Relaxed crystal structures

ScZrTe4 (P2/m), relaxed in r2SCAN+D4:
{"group": "P2/m", "cell": {"a": 6.935, "b": 3.992, "c": 6.696, "beta": 89.89}, "sites": [["Zr", "1a", 0, 0, 0], ["Sc", "1e", 0.5, 0.5, 0], ["Te", "2m", 0.3314, 0, 0.2605], ["Te", "2n", 0.1666, 0.5, 0.7371]]}
